Relaxed structures: I-42d AgInSe2(110) on P-3m1 La2O2Se(0001)

2 cells of AgInSe2(110) on 7 of La2O2Se(0001), with [1-1-1] along [1-100]; the film is strained by +3.0% and −4.3% in the plane and +1.3% along its normal. The learned potential PET-MAD placed the film on the substrate, for up to three pairs of terminations. DFT then relaxed up to 6 Å on each side of the interface, with the rest of the substrate held and the rest of the film rigid, and the same atoms of each slab alone.

The interface (22 Ag, 22 In, 42 La, 42 O and 65 Se atoms), relaxed in r2SCAN+rVV10:
193
Lattice="0 7.0564 0 -14.259 -3.5282 0 0 0 57.6" pbc="T T F"
O -10.187 -1.178 6.62
O -6.113 -1.178 6.62
O -12.224 2.351 6.62
O -8.15 2.351 6.62
O -4.076 2.351 6.62
O -0.002 2.351 6.62
O -2.039 5.879 6.62
La -12.225 -2.352 7.164
La -10.188 1.176 7.164
La -6.114 1.176 7.164
La -2.04 1.176 7.164
La -8.151 4.704 7.164
La -4.077 4.704 7.164
La -0.003 4.704 7.164
Se -12.223 0.003 9.245
Se -8.149 0.003 9.245
Se -4.075 0.003 9.245
Se -0.001 0.003 9.245
Se -10.186 3.531 9.245
Se -6.112 3.531 9.245
Se -2.038 3.531 9.245
La -10.185 -1.176 11.318
La -6.111 -1.176 11.318
La -12.222 2.352 11.318
La -8.148 2.352 11.318
La -4.074 2.352 11.318
La 0 2.352 11.318
La -2.037 5.88 11.318
O -12.222 -2.352 11.948
O -10.185 1.176 11.948
O -6.111 1.176 11.948
O -2.037 1.176 11.948
O -8.148 4.704 11.948
O -4.074 4.704 11.948
O 0 4.704 11.948
O -10.185 -1.176 13.718
O -6.111 -1.176 13.718
O -12.222 2.352 13.718
O -8.148 2.352 13.718
O -4.074 2.352 13.718
O 0 2.352 13.718
O -2.037 5.88 13.718
La -12.222 -2.352 14.348
La -10.185 1.176 14.348
La -6.111 1.176 14.348
La -2.037 1.176 14.348
La -8.148 4.704 14.348
La -4.074 4.704 14.348
La 0 4.704 14.348
Se -12.222 0 16.409
Se -8.148 0 16.409
Se -4.074 0 16.409
Se 0 0 16.409
Se -10.185 3.528 16.409
Se -6.111 3.528 16.409
Se -2.037 3.528 16.409
La -10.185 -1.176 18.47
La -6.111 -1.176 18.47
La -12.222 2.352 18.47
La -8.148 2.352 18.47
La -4.074 2.352 18.47
La 0 2.352 18.47
La -2.037 5.88 18.47
O -12.222 -2.352 19.101
O -10.185 1.176 19.101
O -6.111 1.176 19.101
O -2.037 1.176 19.101
O -8.148 4.704 19.101
O -4.074 4.704 19.101
O 0 4.704 19.101
O -10.185 -1.176 20.871
O -6.111 -1.176 20.871
O -12.222 2.352 20.871
O -8.148 2.352 20.871
O -4.074 2.352 20.871
O 0 2.352 20.871
O -2.037 5.88 20.871
La -12.216 -2.351 21.487
La -10.184 1.177 21.491
La -6.114 1.181 21.51
La -2.045 1.177 21.494
La -8.136 4.709 21.509
La -4.073 4.692 21.502
La -0.009 4.7 21.495
Se -4.086 -0.087 23.503
Se -12.177 0.026 23.525
Se -0.007 0.011 23.476
Se -8.206 0.018 23.6
Se -10.153 3.509 23.553
Se -2.113 3.541 23.624
Se -6.047 3.58 23.669
La -14.209 -1.114 25.546
La -12.287 2.393 25.539
La -10.243 -1.269 25.627
La -8.131 2.452 25.649
La -1.873 5.984 25.598
La -6.238 -1.044 25.718
La -4.034 1.895 25.688
O -12.261 -2.408 25.903
O -6.252 1.216 25.968
O -1.825 1.196 26.006
O -14.204 1.202 26.069
O -8.204 4.736 26.193
O -10.346 1.297 26.521
O -4.052 -0.37 26.716
Se -4.188 3.806 28.175
Se -11.171 -1.498 28.602
In -10.394 0.923 28.614
In -3.575 -0.77 28.689
Se -7.796 1.076 28.687
Se -0.981 6.773 28.681
Ag -6.516 3.362 29.137
Ag -13.578 -1.64 29.301
Se -11.646 2.228 30.509
In -14.247 1.9 30.625
Ag -3.806 2.828 30.58
Se -1.034 3.054 30.826
Se -7.984 4.671 30.847
In -7.064 0.036 30.922
Se -4.472 0.261 30.866
Ag -10.665 -2.344 31.013
Ag -10.719 1.249 32.751
Se -0.724 6.498 32.905
Ag -3.321 -0.796 33.049
Se -8.064 1.207 32.999
In -0.014 1.929 32.951
In -7.078 3.61 33.028
Se -4.482 3.839 32.963
Se -11.684 -1.259 33.103
In -10.665 -2.517 35.14
In -3.535 2.776 35.14
Se -0.931 2.979 35.136
Se -8.061 4.744 35.136
Ag -7.053 0.148 35.178
Se -4.418 0.335 35.182
Ag -14.182 1.912 35.178
Se -11.547 2.099 35.182
Ag -14.181 -1.619 37.338
Se -11.546 -1.431 37.332
Ag -7.051 3.673 37.338
Se -4.417 3.861 37.332
In -3.538 -0.752 37.373
In -10.668 1.012 37.373
Se -8.063 1.215 37.378
Se -0.933 6.508 37.378
In -7.1 0.13 39.531
Se -4.496 0.333 39.527
In -14.229 1.894 39.531
Se -11.626 2.097 39.527
Ag -10.618 -2.498 39.569
Ag -3.488 2.794 39.569
Se -0.853 2.981 39.573
Se -7.983 4.745 39.573
Ag -3.487 -0.737 41.729
Ag -10.616 1.027 41.729
Se -7.981 1.215 41.723
Se -0.852 6.508 41.723
In -14.232 -1.634 41.764
Se -11.628 -1.431 41.769
In -7.103 3.658 41.764
Se -4.498 3.862 41.769
In -10.665 -2.517 43.922
In -3.535 2.776 43.922
Se -0.931 2.979 43.918
Se -8.061 4.744 43.918
Ag -7.053 0.148 43.96
Se -4.418 0.335 43.964
Ag -14.182 1.912 43.96
Se -11.547 2.099 43.964
Ag -14.146 -1.628 46.092
Se -11.516 -1.428 46.147
In -3.525 -0.733 46.147
In -10.655 1.031 46.147
Ag -7.016 3.665 46.092
Se -4.386 3.865 46.147
Se -8.056 1.197 46.152
Se -0.926 6.49 46.152
Se -4.533 0.421 48.239
Se -11.662 2.186 48.239
In -7.122 0.017 48.283
In -14.251 1.781 48.283
Se -0.982 2.917 48.306
Se -8.111 4.681 48.306
Ag -10.87 -2.266 48.608
Ag -3.74 3.026 48.608
In -13.801 -1.973 49.943
Ag -10.485 0.506 49.864
In -6.671 3.319 49.943
Ag -3.356 5.798 49.864
Se -7.918 1.125 50.477
Se -0.788 6.417 50.477
Se -11.588 -1.539 51.007
Se -4.459 3.754 51.007

The strained slab of I-42d AgInSe2(110) alone (22 Ag, 22 In and 44 Se atoms), relaxed in r2SCAN+rVV10:
88
Lattice="0 7.0564 0 -14.259 -3.5282 0 0 0 36" pbc="T T F"
Se -11.443 -1.415 6.551
Se -4.313 3.877 6.551
Se -7.995 1.257 7.09
Se -0.865 6.549 7.09
In -10.425 0.597 7.63
In -3.295 5.889 7.63
Ag -13.682 -1.74 7.712
Ag -6.552 3.553 7.712
Ag -10.906 -2.175 8.98
Ag -3.777 3.117 8.98
In -7.044 0.143 9.207
Se -4.456 0.476 9.237
In -14.174 1.907 9.207
Se -11.585 2.241 9.237
Se -0.996 3.065 9.319
Se -8.126 4.83 9.319
Se -11.67 -1.399 11.42
Ag -3.479 -0.703 11.409
Ag -10.609 1.061 11.409
Se -7.977 1.234 11.394
In -0.023 1.924 11.44
In -7.152 3.688 11.44
Se -4.541 3.894 11.42
Se -0.847 6.527 11.394
In -10.7 -2.486 13.592
Ag -7.088 0.178 13.63
Se -4.453 0.365 13.634
Ag -14.218 1.942 13.63
Se -11.583 2.129 13.634
In -3.571 2.806 13.592
Se -0.967 3.01 13.587
Se -8.096 4.774 13.587
Ag -14.216 -1.588 15.79
Se -11.581 -1.4 15.783
In -3.573 -0.722 15.824
In -10.703 1.042 15.824
Se -8.098 1.246 15.83
Ag -7.087 3.704 15.79
Se -4.452 3.892 15.783
Se -0.969 6.538 15.83
Ag -10.653 -2.468 18.021
In -7.135 0.16 17.983
Se -4.532 0.364 17.978
Se -11.661 2.128 17.978
Ag -3.523 2.824 18.021
Se -0.888 3.012 18.025
Se -8.018 4.776 18.025
In -0.006 5.452 17.983
Se -11.663 -1.4 20.221
Ag -3.522 -0.706 20.181
Ag -10.652 1.058 20.181
Se -8.017 1.246 20.174
In -0.009 1.924 20.215
In -7.138 3.688 20.215
Se -4.534 3.892 20.221
Se -0.887 6.538 20.174
In -10.7 -2.486 22.374
Ag -7.088 0.178 22.412
Se -4.453 0.365 22.416
Ag -14.218 1.942 22.412
Se -11.583 2.129 22.416
In -3.571 2.806 22.374
Se -0.967 3.01 22.369
Se -8.096 4.774 22.369
Ag -14.181 -1.597 24.544
Ag -7.052 3.695 24.544
Se -11.551 -1.397 24.599
In -3.561 -0.702 24.599
In -10.69 1.062 24.599
Se -8.091 1.228 24.604
Se -4.422 3.895 24.599
Se -0.962 6.52 24.604
In -7.157 0.047 26.735
Se -4.568 0.452 26.691
Se -11.698 2.216 26.691
In -0.027 5.339 26.735
Se -1.017 2.948 26.757
Se -8.146 4.712 26.757
Ag -10.905 -2.235 27.06
Ag -3.776 3.057 27.06
Ag -10.521 0.537 28.316
Ag -3.391 5.829 28.316
In -13.836 -1.943 28.395
In -6.707 3.349 28.395
Se -7.953 1.156 28.929
Se -0.824 6.448 28.929
Se -11.624 -1.508 29.459
Se -4.494 3.784 29.459
